Relaxed structures from a DFT study of the etch step (*O)3Si(OCH3) + HF(g) + H2O(g) → (*O)3SiF + CH3OH(g) + H2O(g) (HF replacing OCH3, with H2O as the proton's relay) on α-cristobalite SiO2(101) with 4.9 single silanols per nm²

They can include metastable forms, forms that only their symmetry keeps from distorting, and reference structures, such as a clean host or a free molecule. Many lattices were held, and may come from another functional. Learned potentials proposed many of the starting structures, and made any amorphous part.

A slab (1 C, 1 F, 21 H, 65 O and 32 Si atoms), relaxed in r2SCAN+rVV10 with the first 40 atoms held:
120
Lattice="12.8567 0 0 -2.0524 12.6918 0 0 0 25" pbc="T T F"
H 7.08 2.814 6
H 3.353 5.987 6
H -0.375 9.16 6
H 8.755 12.333 6
H 1.73 0.184 6.474
H 10.859 3.357 6.474
H 7.132 6.53 6.474
H 3.405 9.703 6.474
O 5.86 1.102 7.332
O 2.133 4.275 7.332
O 11.262 7.448 7.332
O 7.535 10.621 7.332
Si 6.589 2.542 7.355
Si 2.862 5.715 7.355
Si -0.866 8.888 7.355
Si 8.264 12.061 7.355
Si 2.254 0.295 7.843
O 9.267 0.518 7.774
Si 11.383 3.467 7.843
O 5.539 3.691 7.774
Si 7.656 6.64 7.843
O 1.812 6.864 7.774
Si 3.929 9.813 7.843
O 10.941 10.037 7.774
O 0 2.816 7.898
O 9.129 5.989 7.898
O 5.402 9.162 7.898
O 1.675 12.335 7.898
Si 5.232 0.017 8.345
O 2.383 1.84 8.29
Si 1.505 3.19 8.345
O 11.512 5.013 8.29
Si 10.634 6.363 8.345
O 7.785 8.186 8.29
Si 6.907 9.536 8.345
O 4.058 11.358 8.29
O 7.806 2.577 8.414
O 4.078 5.75 8.414
O 0.351 8.923 8.414
O 9.481 12.096 8.414
Si 9.111 1.723 8.845
Si 10.772 11.238 8.846
O 10.409 2.681 8.864
Si 5.377 4.889 8.857
O 6.679 5.847 8.865
Si 1.651 8.067 8.861
O 2.955 9.021 8.866
O -0.772 12.183 8.87
O 5.276 0.616 9.846
O 1.532 3.834 9.821
O 10.672 7.015 9.817
O 6.907 10.168 9.832
O 8.956 1.142 10.343
O 5.191 4.289 10.347
O 10.481 10.672 10.329
O 1.463 7.532 10.377
O 0.148 2.102 11.225
O 9.198 5.335 11.187
Si 9.996 6.743 11.25
Si 4.612 0.368 11.293
Si 0.89 3.544 11.267
O 5.488 8.513 11.299
Si 6.274 9.928 11.295
O 1.761 11.647 11.271
O 3.595 1.58 11.609
O -0.157 4.721 11.624
O 8.975 7.942 11.597
O 5.285 11.149 11.668
Si 11.041 10.815 11.836
Si 9.461 1.382 11.862
Si 5.68 4.492 11.882
Si 1.927 7.693 11.926
O -0.351 10.146 11.887
O 10.918 0.742 12.134
O 7.164 3.894 12.109
O 3.407 7.099 12.144
O 9.581 2.949 12.225
O 5.777 6.061 12.239
Si 8.705 4.301 12.341
Si 1.13 10.599 12.337
O -1.63 12.365 12.271
Si 12.477 1.078 12.374
O 2.06 3.567 12.379
O 11.153 6.735 12.378
Si 4.959 7.444 12.409
O 1.996 9.244 12.4
O 7.464 9.952 12.392
O 5.751 0.361 12.45
O 8.389 0.639 12.811
Si 3.374 2.7 12.77
O 4.656 3.686 12.846
Si -0.391 5.865 12.75
O 0.886 6.851 12.837
Si 8.758 9.055 12.753
O 10.043 10.036 12.843
Si 5.091 12.306 12.784
O -0.136 1.756 13.834
O 8.928 5.004 13.796
O 1.117 11.3 13.816
H 0.829 12.225 13.842
O 5.17 8.046 13.898
O 2.994 1.933 14.142
H 9.83 4.949 14.147
H 0.779 1.759 14.156
O -0.769 5.169 14.173
H 6.083 8.107 14.209
O 8.402 8.335 14.168
H 8.731 7.438 14.307
O 4.955 11.697 14.288
H -0.352 4.327 14.386
H 7.02 11.458 14.57
H 3.597 1.831 14.927
C 6.082 11.349 15.115
H 3.62 11.732 15.335
H 5.961 10.313 15.434
H 2.139 11.366 15.427
O 2.851 11.773 15.95
H 6.09 12.007 15.985
H 4.629 0.433 16.116
F 4.432 1.431 16.175

A slab (1 C, 1 F, 21 H, 65 O and 32 Si atoms), relaxed in r2SCAN+rVV10 with the first 40 atoms held:
120
Lattice="12.8567 0 0 -2.0524 12.6918 0 0 0 25" pbc="T T F"
H 7.08 2.814 6
H 3.353 5.987 6
H -0.375 9.16 6
H 8.755 12.333 6
H 1.73 0.184 6.474
H 10.859 3.357 6.474
H 7.132 6.53 6.474
H 3.405 9.703 6.474
O 5.86 1.102 7.332
O 2.133 4.275 7.332
O 11.262 7.448 7.332
O 7.535 10.621 7.332
Si 6.589 2.542 7.355
Si 2.862 5.715 7.355
Si -0.866 8.888 7.355
Si 8.264 12.061 7.355
Si 2.254 0.295 7.843
O 9.267 0.518 7.774
Si 11.383 3.467 7.843
O 5.539 3.691 7.774
Si 7.656 6.64 7.843
O 1.812 6.864 7.774
Si 3.929 9.813 7.843
O 10.941 10.037 7.774
O 0 2.816 7.898
O 9.129 5.989 7.898
O 5.402 9.162 7.898
O 1.675 12.335 7.898
Si 5.232 0.017 8.345
O 2.383 1.84 8.29
Si 1.505 3.19 8.345
O 11.512 5.013 8.29
Si 10.634 6.363 8.345
O 7.785 8.186 8.29
Si 6.907 9.536 8.345
O 4.058 11.358 8.29
O 7.806 2.577 8.414
O 4.078 5.75 8.414
O 0.351 8.923 8.414
O 9.481 12.096 8.414
Si 5.38 4.889 8.847
Si 9.103 1.715 8.861
O 10.409 2.672 8.865
O 6.678 5.851 8.867
Si 1.652 8.066 8.854
O 2.955 9.021 8.87
Si 10.781 11.24 8.851
O -0.772 12.193 8.869
O 5.212 0.701 9.785
O 1.579 3.819 9.831
O 10.703 7.018 9.815
O 6.813 10.22 9.814
O 5.211 4.273 10.332
O 8.924 1.143 10.366
O 1.473 7.494 10.36
O 10.59 10.675 10.356
O 0.238 2.056 11.223
O 9.326 5.285 11.197
Si 4.791 0.408 11.304
Si 0.972 3.497 11.285
Si 10.084 6.712 11.266
Si 6.316 9.988 11.34
O 5.606 8.528 11.382
O 2.014 11.645 11.39
O 3.691 1.526 11.734
O -0.083 4.659 11.663
O 9.048 7.88 11.651
Si 5.779 4.479 11.833
Si 9.493 1.331 11.874
Si 2.012 7.624 11.882
O -0.174 10.231 11.94
Si -1.676 10.811 11.859
O 5.272 11.095 11.888
O 10.971 0.687 12.002
O 7.252 3.858 12.036
O 3.5 7.011 12.036
O 6.105 0.561 12.178
O 9.661 2.897 12.249
O 5.913 6.049 12.173
O 7.666 10.041 12.231
Si 12.498 1.046 12.343
Si 8.788 4.251 12.329
O -1.574 12.355 12.341
O 2.134 3.504 12.415
O 11.27 6.718 12.367
Si 5.034 7.385 12.367
O 2.134 9.164 12.361
Si 1.342 10.57 12.39
Si 8.853 9.082 12.716
Si 3.495 2.718 12.8
O 4.754 3.731 12.84
Si -0.297 5.828 12.763
O 1.002 6.79 12.836
O 10.211 9.961 12.842
O 8.548 0.588 12.944
Si 5.173 12.331 12.993
O -0.237 1.766 13.809
O 8.95 4.951 13.795
O 5.152 7.866 13.924
O 1.469 11.093 13.935
O 8.381 8.447 14.147
H 1.332 12.033 14.1
H 9.846 4.927 14.161
O -0.669 5.147 14.198
H 6.051 8.09 14.21
O 6.098 11.027 14.241
H 0.6 1.642 14.27
O 3.248 2.08 14.287
H -0.369 4.239 14.324
H 8.716 7.565 14.347
F 4.305 12.503 14.365
H 7.962 11.802 14.568
H 5.322 10.636 14.758
H 4 2.087 14.886
H 4.055 9.065 14.855
H 3.198 10.356 14.98
C 7.099 11.495 15.158
O 3.994 9.918 15.318
H 6.729 12.344 15.738
H 7.379 10.673 15.818

A slab (1 C, 1 F, 21 H, 65 O and 32 Si atoms), relaxed in r2SCAN+rVV10 with the first 40 atoms held:
120
Lattice="12.8567 0 0 -2.0524 12.6918 0 0 0 25" pbc="T T F"
H 7.08 2.814 6
H 3.353 5.987 6
H -0.375 9.16 6
H 8.755 12.333 6
H 1.73 0.184 6.474
H 10.859 3.357 6.474
H 7.132 6.53 6.474
H 3.405 9.703 6.474
O 5.86 1.102 7.332
O 2.133 4.275 7.332
O 11.262 7.448 7.332
O 7.535 10.621 7.332
Si 6.589 2.542 7.355
Si 2.862 5.715 7.355
Si -0.866 8.888 7.355
Si 8.264 12.061 7.355
Si 2.254 0.295 7.843
O 9.267 0.518 7.774
Si 11.383 3.467 7.843
O 5.539 3.691 7.774
Si 7.656 6.64 7.843
O 1.812 6.864 7.774
Si 3.929 9.813 7.843
O 10.941 10.037 7.774
O 0 2.816 7.898
O 9.129 5.989 7.898
O 5.402 9.162 7.898
O 1.675 12.335 7.898
Si 5.232 0.017 8.345
O 2.383 1.84 8.29
Si 1.505 3.19 8.345
O 11.512 5.013 8.29
Si 10.634 6.363 8.345
O 7.785 8.186 8.29
Si 6.907 9.536 8.345
O 4.058 11.358 8.29
O 7.806 2.577 8.414
O 4.078 5.75 8.414
O 0.351 8.923 8.414
O 9.481 12.096 8.414
Si 5.38 4.889 8.847
Si 9.103 1.715 8.861
O 10.409 2.672 8.865
O 6.678 5.852 8.866
Si 1.652 8.066 8.855
O 2.954 9.022 8.869
Si 10.782 11.24 8.852
O -0.772 12.193 8.869
O 5.205 0.704 9.783
O 1.578 3.821 9.83
O 10.704 7.019 9.814
O 6.814 10.221 9.814
O 5.213 4.272 10.333
O 8.925 1.143 10.366
O 1.478 7.493 10.361
O 10.593 10.676 10.357
O 0.232 2.066 11.225
O 9.317 5.297 11.2
Si 4.795 0.422 11.307
Si 0.97 3.506 11.284
Si 10.083 6.72 11.266
Si 6.316 9.995 11.339
O 5.601 8.538 11.385
O 2.024 11.657 11.412
O 9.052 7.893 11.647
O 3.694 1.538 11.737
O -0.083 4.671 11.657
Si 5.779 4.485 11.834
Si 9.492 1.341 11.874
Si 2.013 7.629 11.884
O -0.17 10.243 11.943
Si -1.674 10.819 11.859
O 5.275 11.105 11.887
O 10.968 0.693 12.008
O 7.251 3.862 12.041
O 3.501 7.017 12.05
O 6.121 0.586 12.163
O 9.664 2.908 12.239
O 5.916 6.056 12.164
O 7.664 10.048 12.232
Si 12.495 1.054 12.345
Si 8.786 4.258 12.33
O -1.575 12.365 12.337
O 2.131 3.514 12.413
O 11.268 6.725 12.368
Si 5.038 7.391 12.369
O 2.134 9.17 12.357
Si 1.345 10.577 12.402
Si 8.855 9.091 12.715
Si 3.493 2.731 12.802
O 4.75 3.746 12.843
Si -0.298 5.835 12.762
O 1.001 6.797 12.838
O 10.213 9.971 12.845
O 8.544 0.607 12.948
Si 5.173 12.343 12.986
O -0.237 1.772 13.812
O 8.953 4.952 13.798
O 5.175 7.866 13.928
O 1.465 11.083 13.951
O 8.381 8.455 14.145
H 1.365 12.026 14.123
H 9.85 4.925 14.162
O -0.671 5.151 14.195
H 6.08 8.077 14.204
O 6.114 11.064 14.242
H 0.6 1.644 14.273
O 3.246 2.092 14.289
H -0.365 4.245 14.325
F 4.268 12.476 14.337
H 8.739 7.586 14.36
H 7.996 11.811 14.539
H 5.35 10.661 14.768
H 3.982 2.138 14.905
H 4.121 9.061 14.881
H 3.24 10.337 15
C 7.13 11.535 15.139
O 4.043 9.915 15.342
H 6.78 12.405 15.701
H 7.397 10.724 15.819

A slab (1 C, 1 F, 21 H, 65 O and 32 Si atoms), relaxed in r2SCAN+rVV10 with the first 40 atoms held:
120
Lattice="12.8567 0 0 -2.0524 12.6918 0 0 0 25" pbc="T T F"
H 7.08 2.814 6
H 3.353 5.987 6
H -0.375 9.16 6
H 8.755 12.333 6
H 1.73 0.184 6.474
H 10.859 3.357 6.474
H 7.132 6.53 6.474
H 3.405 9.703 6.474
O 5.86 1.102 7.332
O 2.133 4.275 7.332
O 11.262 7.448 7.332
O 7.535 10.621 7.332
Si 6.589 2.542 7.355
Si 2.862 5.715 7.355
Si -0.866 8.888 7.355
Si 8.264 12.061 7.355
Si 2.254 0.295 7.843
O 9.267 0.518 7.774
Si 11.383 3.467 7.843
O 5.539 3.691 7.774
Si 7.656 6.64 7.843
O 1.812 6.864 7.774
Si 3.929 9.813 7.843
O 10.941 10.037 7.774
O 0 2.816 7.898
O 9.129 5.989 7.898
O 5.402 9.162 7.898
O 1.675 12.335 7.898
Si 5.232 0.017 8.345
O 2.383 1.84 8.29
Si 1.505 3.19 8.345
O 11.512 5.013 8.29
Si 10.634 6.363 8.345
O 7.785 8.186 8.29
Si 6.907 9.536 8.345
O 4.058 11.358 8.29
O 7.806 2.577 8.414
O 4.078 5.75 8.414
O 0.351 8.923 8.414
O 9.481 12.096 8.414
Si 9.108 1.722 8.847
Si 10.779 11.239 8.849
O 10.411 2.675 8.866
Si 5.378 4.893 8.853
O 6.681 5.848 8.865
Si 1.645 8.064 8.854
O 2.953 9.017 8.868
O -0.771 12.19 8.867
O 5.261 0.638 9.834
O 1.56 3.823 9.827
O 10.685 7.015 9.814
O 6.905 10.137 9.85
O 8.923 1.152 10.347
O 5.198 4.304 10.349
O 1.4 7.5 10.347
O 10.553 10.682 10.346
O 0.172 2.083 11.207
O 9.25 5.318 11.193
Si 4.641 0.356 11.29
Si 0.915 3.522 11.27
Si 10.031 6.736 11.256
Si 6.321 9.89 11.339
O 1.848 11.609 11.293
O 5.515 8.493 11.372
O 3.58 1.524 11.65
O -0.138 4.687 11.63
O 9.009 7.929 11.608
O 5.324 11.111 11.722
Si 9.466 1.37 11.857
Si 5.715 4.506 11.872
O 3.415 6.972 11.949
Si 1.943 7.617 11.868
Si -1.752 10.827 11.86
O 10.927 0.715 12.049
O -0.278 10.181 11.962
O 7.192 3.886 12.077
O 9.602 2.93 12.245
Si 12.469 1.068 12.344
Si 8.73 4.29 12.339
O 5.809 6.057 12.285
O 2.064 9.163 12.345
O -1.6 12.381 12.304
O 5.82 0.421 12.396
O 2.076 3.524 12.401
O 11.203 6.724 12.369
Si 4.908 7.401 12.415
O 7.516 9.903 12.426
Si 1.24 10.548 12.364
O 8.428 0.618 12.84
Si 3.419 2.695 12.755
O 4.689 3.683 12.827
Si -0.363 5.835 12.756
O 0.932 6.799 12.835
Si 8.836 9.032 12.788
O 10.095 10.049 12.842
Si 5.117 12.313 12.772
O -0.229 1.791 13.802
O 8.903 4.996 13.798
O 4.825 7.932 13.918
O 1.386 11.161 13.868
H 1.2 12.095 14.015
O 3.191 1.94 14.191
H 9.803 5.014 14.157
O -0.737 5.122 14.172
H 8.532 7.357 14.238
O 8.689 8.309 14.223
F 4.911 11.74 14.226
H 0.61 1.65 14.255
H -0.449 4.208 14.285
H 5.484 8.433 14.478
H 3.657 2.287 14.956
H 3.375 8.88 14.98
H 2.644 10.211 15.149
H 7.161 10.888 15.097
O 3.195 9.577 15.629
O 5.905 9.347 15.752
H 5.022 9.762 15.837
C 6.935 10.301 15.994
H 7.829 9.754 16.291
H 6.644 10.982 16.798

A slab (1 C, 1 F, 21 H, 65 O and 32 Si atoms), relaxed in r2SCAN+rVV10 with the first 40 atoms held:
120
Lattice="12.8567 0 0 -2.0524 12.6918 0 0 0 25" pbc="T T F"
H 7.08 2.814 6
H 3.353 5.987 6
H -0.375 9.16 6
H 8.755 12.333 6
H 1.73 0.184 6.474
H 10.859 3.357 6.474
H 7.132 6.53 6.474
H 3.405 9.703 6.474
O 5.86 1.102 7.332
O 2.133 4.275 7.332
O 11.262 7.448 7.332
O 7.535 10.621 7.332
Si 6.589 2.542 7.355
Si 2.862 5.715 7.355
Si -0.866 8.888 7.355
Si 8.264 12.061 7.355
Si 2.254 0.295 7.843
O 9.267 0.518 7.774
Si 11.383 3.467 7.843
O 5.539 3.691 7.774
Si 7.656 6.64 7.843
O 1.812 6.864 7.774
Si 3.929 9.813 7.843
O 10.941 10.037 7.774
O 0 2.816 7.898
O 9.129 5.989 7.898
O 5.402 9.162 7.898
O 1.675 12.335 7.898
Si 5.232 0.017 8.345
O 2.383 1.84 8.29
Si 1.505 3.19 8.345
O 11.512 5.013 8.29
Si 10.634 6.363 8.345
O 7.785 8.186 8.29
Si 6.907 9.536 8.345
O 4.058 11.358 8.29
O 7.806 2.577 8.414
O 4.078 5.75 8.414
O 0.351 8.923 8.414
O 9.481 12.096 8.414
Si 9.105 1.722 8.847
Si 5.377 4.892 8.843
O 10.41 2.675 8.867
O 6.681 5.846 8.867
Si 1.652 8.063 8.855
O 2.953 9.022 8.866
Si 10.78 11.238 8.856
O -0.773 12.193 8.867
O 5.239 0.656 9.826
O 1.555 3.814 9.831
O 10.681 6.992 9.828
O 6.898 10.187 9.828
O 8.903 1.152 10.344
O 5.164 4.283 10.32
O 1.478 7.474 10.35
O 10.579 10.671 10.357
Si 4.595 0.396 11.279
O 0.118 2.154 11.272
Si 0.911 3.566 11.285
O 9.278 5.317 11.283
Si 10.047 6.738 11.285
O 5.533 8.488 11.268
Si 6.29 9.916 11.299
O 1.793 11.655 11.269
O 3.567 1.586 11.649
O -0.102 4.777 11.614
O 9.018 7.935 11.614
O 5.26 11.089 11.731
Si 5.729 4.479 11.821
Si 9.446 1.342 11.856
Si 1.996 7.661 11.877
Si 11.095 10.846 11.886
O 10.908 0.688 12.023
O 7.192 3.816 11.969
O 3.469 7.037 12.084
O -0.289 10.213 12.061
O 5.875 6.042 12.185
O 9.582 2.895 12.281
O 2.105 9.226 12.258
O -1.637 12.403 12.303
O 5.787 0.441 12.373
Si 12.436 1.087 12.373
O 2.071 3.573 12.416
Si 8.702 4.252 12.357
O 11.214 6.763 12.405
Si 5.016 7.4 12.361
O 7.489 9.946 12.383
Si 1.246 10.59 12.372
O 8.413 0.563 12.827
Si 3.418 2.752 12.769
O 4.702 3.723 12.814
Si -0.32 5.897 12.766
O 0.965 6.872 12.843
Si 8.789 9.061 12.756
Si 5.058 12.307 12.775
O 10.068 10.047 12.851
O 8.825 4.958 13.817
O -0.193 1.684 13.866
O 5.215 7.989 13.86
O 1.375 11.234 13.857
H -0.395 2.611 14.042
O -0.555 5.135 14.186
H 6.131 8.044 14.168
O 8.424 8.337 14.17
O 3.347 2.125 14.273
H 8.755 7.439 14.3
H 2.253 11.247 14.255
O 4.713 11.822 14.296
H 2.591 1.566 14.487
H 8.405 4.417 14.521
H 11.405 5.194 14.536
H 6.7 11.44 14.853
H 6.099 0.729 15.082
H 4.988 1.823 15.094
H 5.531 10.115 15.133
C 5.68 11.194 15.161
H 6.917 2.542 15.398
F 7.705 3.157 15.399
O 5.85 1.581 15.483
H 5.513 11.565 16.173

A slab (1 C, 1 F, 21 H, 65 O and 32 Si atoms), relaxed in r2SCAN+rVV10 with the first 40 atoms held:
120
Lattice="12.8567 0 0 -2.0524 12.6918 0 0 0 25" pbc="T T F"
H 7.08 2.814 6
H 3.353 5.987 6
H -0.375 9.16 6
H 8.755 12.333 6
H 1.73 0.184 6.474
H 10.859 3.357 6.474
H 7.132 6.53 6.474
H 3.405 9.703 6.474
O 5.86 1.102 7.332
O 2.133 4.275 7.332
O 11.262 7.448 7.332
O 7.535 10.621 7.332
Si 6.589 2.542 7.355
Si 2.862 5.715 7.355
Si -0.866 8.888 7.355
Si 8.264 12.061 7.355
Si 2.254 0.295 7.843
O 9.267 0.518 7.774
Si 11.383 3.467 7.843
O 5.539 3.691 7.774
Si 7.656 6.64 7.843
O 1.812 6.864 7.774
Si 3.929 9.813 7.843
O 10.941 10.037 7.774
O 0 2.816 7.898
O 9.129 5.989 7.898
O 5.402 9.162 7.898
O 1.675 12.335 7.898
Si 5.232 0.017 8.345
O 2.383 1.84 8.29
Si 1.505 3.19 8.345
O 11.512 5.013 8.29
Si 10.634 6.363 8.345
O 7.785 8.186 8.29
Si 6.907 9.536 8.345
O 4.058 11.358 8.29
O 7.806 2.577 8.414
O 4.078 5.75 8.414
O 0.351 8.923 8.414
O 9.481 12.096 8.414
Si 9.107 1.723 8.845
Si 5.376 4.891 8.846
O 10.41 2.677 8.866
O 6.681 5.844 8.867
Si 1.652 8.064 8.859
O 2.954 9.022 8.866
Si 10.776 11.239 8.852
O -0.772 12.189 8.868
O 5.262 0.637 9.835
O 1.556 3.821 9.828
O 10.687 6.991 9.829
O 6.896 10.175 9.834
O 8.921 1.148 10.339
O 5.161 4.279 10.323
O 10.53 10.686 10.349
O 1.477 7.492 10.361
Si 4.639 0.363 11.294
O 0.172 2.111 11.254
Si 0.923 3.546 11.28
O 9.285 5.303 11.268
Si 10.053 6.723 11.282
O 5.56 8.466 11.295
Si 6.306 9.901 11.312
O 1.82 11.633 11.289
O -0.115 4.727 11.631
O 9.024 7.916 11.62
O 3.6 1.55 11.656
Si 9.473 1.336 11.848
Si 5.735 4.454 11.825
O 5.279 11.07 11.755
Si 1.991 7.655 11.894
O -0.29 10.165 11.927
Si 11.097 10.818 11.86
O 10.941 0.687 12.014
O 7.204 3.802 11.953
O 3.471 7.04 12.079
O 5.863 6.013 12.211
O 9.607 2.89 12.272
Si 8.712 4.237 12.344
O 2.072 9.207 12.333
O -1.607 12.368 12.323
O 5.818 0.413 12.399
Si 12.472 1.061 12.363
O 2.094 3.565 12.401
O 11.22 6.736 12.404
Si 5.018 7.383 12.38
O 7.517 9.937 12.385
Si 1.215 10.57 12.364
O 8.45 0.555 12.815
Si 3.424 2.721 12.757
O 4.724 3.67 12.82
Si -0.321 5.865 12.771
O 0.972 6.824 12.841
Si 8.807 9.044 12.762
Si 5.099 12.29 12.805
O 10.096 10.019 12.85
O -0.148 1.688 13.85
O 8.835 4.951 13.804
O 5.201 7.956 13.885
O 1.297 11.179 13.863
H 12.397 2.588 14.017
H 0.972 12.071 14.017
O 3.249 2.038 14.238
O -0.564 5.112 14.196
H 6.105 7.97 14.226
O 8.455 8.321 14.179
H 8.776 7.418 14.294
O 4.838 11.826 14.341
H 8.391 4.413 14.491
H 11.394 5.178 14.538
H 2.354 2.047 14.598
H 6.076 10.238 14.854
H 6.037 0.591 15.135
H 4.911 1.677 15.136
H 6.782 11.862 15.105
F 7.611 3.028 15.153
C 5.869 11.262 15.166
H 6.828 2.416 15.274
O 5.784 1.46 15.505
H 5.505 11.258 16.193

A slab (1 C, 1 F, 21 H, 65 O and 32 Si atoms), relaxed in r2SCAN+rVV10 with the first 40 atoms held:
120
Lattice="12.8567 0 0 -2.0524 12.6918 0 0 0 25" pbc="T T F"
H 7.08 2.814 6
H 3.353 5.987 6
H -0.375 9.16 6
H 8.755 12.333 6
H 1.73 0.184 6.474
H 10.859 3.357 6.474
H 7.132 6.53 6.474
H 3.405 9.703 6.474
O 5.86 1.102 7.332
O 2.133 4.275 7.332
O 11.262 7.448 7.332
O 7.535 10.621 7.332
Si 6.589 2.542 7.355
Si 2.862 5.715 7.355
Si -0.866 8.888 7.355
Si 8.264 12.061 7.355
Si 2.254 0.295 7.843
O 9.267 0.518 7.774
Si 11.383 3.467 7.843
O 5.539 3.691 7.774
Si 7.656 6.64 7.843
O 1.812 6.864 7.774
Si 3.929 9.813 7.843
O 10.941 10.037 7.774
O 0 2.816 7.898
O 9.129 5.989 7.898
O 5.402 9.162 7.898
O 1.675 12.335 7.898
Si 5.232 0.017 8.345
O 2.383 1.84 8.29
Si 1.505 3.19 8.345
O 11.512 5.013 8.29
Si 10.634 6.363 8.345
O 7.785 8.186 8.29
Si 6.907 9.536 8.345
O 4.058 11.358 8.29
O 7.806 2.577 8.414
O 4.078 5.75 8.414
O 0.351 8.923 8.414
O 9.481 12.096 8.414
Si 9.11 1.722 8.847
Si 10.772 11.238 8.846
O 10.409 2.68 8.865
Si 5.377 4.889 8.857
O 6.68 5.847 8.866
Si 1.651 8.067 8.861
O 2.955 9.021 8.866
O -0.771 12.183 8.87
O 5.281 0.618 9.844
O 1.534 3.833 9.821
O 10.676 7.013 9.818
O 6.905 10.167 9.832
O 8.953 1.144 10.346
O 5.19 4.294 10.35
O 10.48 10.672 10.328
O 1.462 7.533 10.378
O 0.155 2.094 11.222
O 9.212 5.322 11.185
Si 10.003 6.733 11.25
Si 4.62 0.363 11.291
Si 0.895 3.538 11.267
O 5.501 8.501 11.301
Si 6.281 9.918 11.297
O 1.776 11.639 11.266
O 3.596 1.569 11.609
O -0.154 4.712 11.628
O 8.977 7.927 11.598
O 5.288 11.133 11.683
Si 11.047 10.81 11.833
Si 9.462 1.374 11.866
Si 5.68 4.489 11.885
Si 1.927 7.69 11.926
O -0.344 10.144 11.874
O 10.922 0.738 12.127
O 7.166 3.893 12.105
O 3.408 7.097 12.138
O 9.579 2.939 12.24
Si 8.708 4.296 12.342
O 5.774 6.054 12.258
Si 1.135 10.597 12.333
O -1.628 12.359 12.275
O 5.76 0.36 12.445
Si 12.48 1.073 12.372
O 2.066 3.56 12.377
O 11.16 6.729 12.379
Si 4.958 7.441 12.414
O 1.996 9.24 12.406
O 7.479 9.944 12.386
O 8.399 0.621 12.819
Si 3.377 2.69 12.769
O 4.66 3.674 12.846
Si -0.386 5.857 12.753
O 0.891 6.844 12.838
Si 8.769 9.043 12.751
O 10.056 10.022 12.839
Si 5.093 12.297 12.791
O -0.136 1.757 13.83
O 8.926 5.007 13.794
O 1.113 11.306 13.808
H 0.833 12.234 13.826
O 5.153 8.055 13.9
O 2.996 1.919 14.139
H 9.827 4.954 14.148
H 0.779 1.756 14.154
O -0.764 5.16 14.176
H 6.059 8.119 14.231
O 8.413 8.33 14.169
H 8.727 7.427 14.305
O 4.937 11.692 14.295
H -0.364 4.306 14.374
H 6.885 10.963 14.543
H 3.59 1.832 14.932
C 6.057 11.354 15.136
H 3.598 11.752 15.334
H 2.117 11.385 15.428
H 6.383 12.241 15.683
H 5.719 10.588 15.834
O 2.83 11.79 15.951
H 4.61 0.449 16.127
F 4.415 1.448 16.189

A slab (1 F, 15 H, 63 O and 32 Si atoms), relaxed in r2SCAN+rVV10 with the first 40 atoms held:
111
Lattice="12.8567 0 0 -2.0524 12.6918 0 0 0 25" pbc="T T F"
H 7.08 2.814 6
H 3.353 5.987 6
H -0.375 9.16 6
H 8.755 12.333 6
H 1.73 0.184 6.474
H 10.859 3.357 6.474
H 7.132 6.53 6.474
H 3.405 9.703 6.474
O 5.86 1.102 7.332
O 2.133 4.275 7.332
O 11.262 7.448 7.332
O 7.535 10.621 7.332
Si 6.589 2.542 7.355
Si 2.862 5.715 7.355
Si -0.866 8.888 7.355
Si 8.264 12.061 7.355
Si 2.254 0.295 7.843
O 9.267 0.518 7.774
Si 11.383 3.467 7.843
O 5.539 3.691 7.774
Si 7.656 6.64 7.843
O 1.812 6.864 7.774
Si 3.929 9.813 7.843
O 10.941 10.037 7.774
O 0 2.816 7.898
O 9.129 5.989 7.898
O 5.402 9.162 7.898
O 1.675 12.335 7.898
Si 5.232 0.017 8.345
O 2.383 1.84 8.29
Si 1.505 3.19 8.345
O 11.512 5.013 8.29
Si 10.634 6.363 8.345
O 7.785 8.186 8.29
Si 6.907 9.536 8.345
O 4.058 11.358 8.29
O 7.806 2.577 8.414
O 4.078 5.75 8.414
O 0.351 8.923 8.414
O 9.481 12.096 8.414
Si 9.107 1.72 8.847
Si 10.778 11.239 8.849
O 10.409 2.675 8.865
Si 5.378 4.893 8.851
O 6.68 5.848 8.867
Si 1.648 8.066 8.855
O 2.955 9.018 8.867
O -0.771 12.19 8.866
O 5.272 0.631 9.839
O 1.559 3.825 9.827
O 10.652 7.006 9.824
O 6.925 10.159 9.834
O 8.921 1.131 10.339
O 5.182 4.309 10.346
O 10.546 10.68 10.342
O 1.431 7.503 10.354
O 0.152 2.094 11.201
Si 4.644 0.353 11.294
Si 0.908 3.526 11.267
O 9.248 5.329 11.263
Si 10.025 6.75 11.289
O 5.507 8.493 11.296
Si 6.316 9.895 11.303
O 1.835 11.617 11.289
O 3.599 1.537 11.641
O -0.13 4.703 11.628
O 9.012 7.946 11.665
O 5.293 11.098 11.671
Si 9.463 1.348 11.85
Si 5.714 4.493 11.866
Si 1.951 7.642 11.882
O -0.28 10.172 11.942
Si -1.746 10.832 11.851
O 10.925 0.696 12.045
O 7.182 3.856 12.047
O 3.432 7.014 12.013
O 9.593 2.908 12.225
Si 12.464 1.067 12.335
O 5.819 6.048 12.28
O -1.585 12.391 12.281
O 5.814 0.395 12.416
O 2.069 3.513 12.398
Si 8.714 4.261 12.364
O 11.22 6.743 12.375
Si 4.957 7.408 12.372
O 2.072 9.188 12.351
O 7.49 9.918 12.405
Si 1.227 10.566 12.374
O 8.425 0.584 12.827
Si 3.416 2.697 12.754
O 4.682 3.693 12.832
Si -0.351 5.846 12.761
O 0.943 6.815 12.839
Si 8.822 9.084 12.813
O 10.097 10.075 12.845
Si 5.116 12.278 12.753
O -0.236 1.788 13.793
O 8.808 4.876 13.857
O 5.171 7.96 13.885
O 1.342 11.177 13.869
H 1.153 12.11 14.015
H 4.758 8.788 14.148
H 0.605 1.655 14.247
O 3.178 1.951 14.193
O -0.697 5.134 14.18
H 9.68 5.098 14.208
F 4.951 11.621 14.18
H -0.478 4.198 14.261
O 8.682 8.459 14.293
H 7.876 7.971 14.492
H 3.752 2.195 14.923
